Relaxed structures: Y2CI2

In Y2CI2, one C atom in 7 was replaced by N, Si or Ge. All runs used one cell of 35 atoms, in which the atoms and the lattice relaxed.

Y2CI2 (R-3m), relaxed in r2SCAN+rVV10:
{"group": "R-3m", "cell": {"a": 3.858, "c": 31.354}, "sites": [["C", "3a", 0, 0, 0], ["I", "6c", 0, 0, 0.2229], ["Y", "6c", 0, 0, 0.3751]]}

Y2CI2 (R-3m), relaxed in HSE06+D3(BJ):
{"group": "R-3m", "cell": {"a": 3.803, "c": 30.559}, "sites": [["C", "3a", 0, 0, 0], ["I", "6c", 0, 0, 0.2209], ["Y", "6c", 0, 0, 0.3758]]}

N substituting for C in Y2CI2 (R-3m), 1 in 7, relaxed in r2SCAN+D3(BJ):
{"group": "R-3", "cell": {"a": 10.165, "c": 31.369}, "sites": [["C", "18f", 0.0507, 0.2417, 0.6666], ["I", "6c", 0, 0, 0.2229], ["I", "18f", 0.0465, 0.2378, 0.4435], ["I", "18f", 0.0473, 0.2371, 0.89], ["N", "3a", 0, 0, 0], ["Y", "6c", 0, 0, 0.375], ["Y", "18f", 0.0473, 0.2384, 0.2915], ["Y", "18f", 0.0478, 0.2393, 0.0413]]}

N substituting for C in Y2CI2 (R-3m), 1 in 7, relaxed in rVV10:
{"group": "R-3", "cell": {"a": 10.242, "c": 31.334}, "sites": [["C", "18f", 0.0507, 0.8091, 0.6666], ["I", "6c", 0, 0, 0.2216], ["I", "18f", 0.0465, 0.8087, 0.4448], ["I", "18f", 0.0473, 0.8101, 0.8887], ["N", "3a", 0, 0, 0], ["Y", "6c", 0, 0, 0.3753], ["Y", "18f", 0.0473, 0.809, 0.2911], ["Y", "18f", 0.0479, 0.8084, 0.0416]]}

N substituting for C in Y2CI2 (R-3m), 1 in 7, relaxed in r2SCAN+rVV10:
{"group": "R-3", "cell": {"a": 10.169, "c": 31.318}, "sites": [["C", "18f", 0.0507, 0.2417, 0.6666], ["I", "6c", 0, 0, 0.2227], ["I", "18f", 0.0465, 0.2378, 0.4438], ["I", "18f", 0.0473, 0.2371, 0.8898], ["N", "3a", 0, 0, 0], ["Y", "6c", 0, 0, 0.3751], ["Y", "18f", 0.0474, 0.2384, 0.2913], ["Y", "18f", 0.0478, 0.2392, 0.0414]]}

N substituting for C in Y2CI2 (R-3m), 1 in 7, relaxed in HSE06+D3(BJ):
{"group": "R-3", "cell": {"a": 10.017, "c": 30.52}, "sites": [["C", "18f", 0.0506, 0.809, 0.6667], ["I", "6c", 0, 0, 0.2206], ["I", "18f", 0.0464, 0.8086, 0.4458], ["I", "18f", 0.0473, 0.8101, 0.8877], ["N", "3a", 0, 0, 0], ["Y", "6c", 0, 0, 0.3758], ["Y", "18f", 0.0475, 0.8092, 0.2906], ["Y", "18f", 0.0477, 0.8087, 0.0421]]}

Si substituting for C in Y2CI2 (R-3m), 1 in 7, relaxed in r2SCAN+D3(BJ):
{"group": "R-3", "cell": {"a": 10.335, "c": 31.462}, "sites": [["C", "18f", 0.0429, 0.8112, 0.6668], ["I", "6c", 0, 0, 0.2235], ["I", "18f", 0.0484, 0.8107, 0.8904], ["I", "18f", 0.0547, 0.8165, 0.4447], ["Si", "3a", 0, 0, 0], ["Y", "6c", 0, 0, 0.3745], ["Y", "18f", 0.0452, 0.809, 0.2917], ["Y", "18f", 0.0516, 0.7955, 0.0439]]}

Si substituting for C in Y2CI2 (R-3m), 1 in 7, relaxed in rVV10:
{"group": "R-3", "cell": {"a": 10.407, "c": 31.41}, "sites": [["C", "18f", 0.043, 0.2319, 0.6668], ["I", "6c", 0, 0, 0.2221], ["I", "18f", 0.0484, 0.2378, 0.889], ["I", "18f", 0.0545, 0.2382, 0.446], ["Si", "3a", 0, 0, 0], ["Y", "6c", 0, 0, 0.3749], ["Y", "18f", 0.0454, 0.2362, 0.2914], ["Y", "18f", 0.0516, 0.256, 0.0442]]}

Si substituting for C in Y2CI2 (R-3m), 1 in 7, relaxed in r2SCAN+rVV10:
{"group": "R-3", "cell": {"a": 10.339, "c": 31.417}, "sites": [["C", "18f", 0.0429, 0.8111, 0.6667], ["I", "6c", 0, 0, 0.2232], ["I", "18f", 0.0485, 0.8107, 0.8901], ["I", "18f", 0.0547, 0.8166, 0.4449], ["Si", "3a", 0, 0, 0], ["Y", "6c", 0, 0, 0.3746], ["Y", "18f", 0.0452, 0.809, 0.2916], ["Y", "18f", 0.0517, 0.7955, 0.044]]}

Si substituting for C in Y2CI2 (R-3m), 1 in 7, relaxed in HSE06+D3(BJ):
{"group": "R-3", "cell": {"a": 10.19, "c": 30.62}, "sites": [["C", "18f", 0.0429, 0.8108, 0.6667], ["I", "6c", 0, 0, 0.2212], ["I", "18f", 0.0485, 0.811, 0.8881], ["I", "18f", 0.0552, 0.817, 0.447], ["Si", "3a", 0, 0, 0], ["Y", "6c", 0, 0, 0.3754], ["Y", "18f", 0.0448, 0.8085, 0.291], ["Y", "18f", 0.0519, 0.7954, 0.0448]]}

Ge substituting for C in Y2CI2 (R-3m), 1 in 7, relaxed in r2SCAN+D3(BJ):
{"group": "R-3", "cell": {"a": 10.339, "c": 31.463}, "sites": [["C", "18f", 0.0428, 0.2316, 0.6668], ["Ge", "3a", 0, 0, 0], ["I", "6c", 0, 0, 0.2235], ["I", "18f", 0.0485, 0.2378, 0.8904], ["I", "18f", 0.0548, 0.2381, 0.4447], ["Y", "6c", 0, 0, 0.3745], ["Y", "18f", 0.0453, 0.2361, 0.2917], ["Y", "18f", 0.0517, 0.2565, 0.044]]}

Ge substituting for C in Y2CI2 (R-3m), 1 in 7, relaxed in rVV10:
{"group": "R-3", "cell": {"a": 10.415, "c": 31.413}, "sites": [["C", "18f", 0.0427, 0.2315, 0.6668], ["Ge", "3a", 0, 0, 0], ["I", "6c", 0, 0, 0.2221], ["I", "18f", 0.0485, 0.2378, 0.8891], ["I", "18f", 0.0549, 0.2381, 0.4461], ["Y", "6c", 0, 0, 0.3748], ["Y", "18f", 0.0453, 0.2361, 0.2914], ["Y", "18f", 0.0518, 0.2571, 0.0443]]}

Ge substituting for C in Y2CI2 (R-3m), 1 in 7, relaxed in r2SCAN+rVV10:
{"group": "R-3", "cell": {"a": 10.343, "c": 31.418}, "sites": [["C", "18f", 0.0428, 0.2317, 0.6668], ["Ge", "3a", 0, 0, 0], ["I", "6c", 0, 0, 0.2232], ["I", "18f", 0.0485, 0.2378, 0.8901], ["I", "18f", 0.0548, 0.2381, 0.4449], ["Y", "6c", 0, 0, 0.3746], ["Y", "18f", 0.0452, 0.2362, 0.2916], ["Y", "18f", 0.0517, 0.2565, 0.0441]]}

Ge substituting for C in Y2CI2 (R-3m), 1 in 7, relaxed in HSE06+D3(BJ):
{"group": "R-3", "cell": {"a": 10.196, "c": 30.622}, "sites": [["C", "18f", 0.0427, 0.8109, 0.6667], ["Ge", "3a", 0, 0, 0], ["I", "6c", 0, 0, 0.2213], ["I", "18f", 0.0485, 0.811, 0.8881], ["I", "18f", 0.0555, 0.8172, 0.447], ["Y", "6c", 0, 0, 0.3753], ["Y", "18f", 0.0448, 0.8086, 0.2909], ["Y", "18f", 0.052, 0.7949, 0.0449]]}
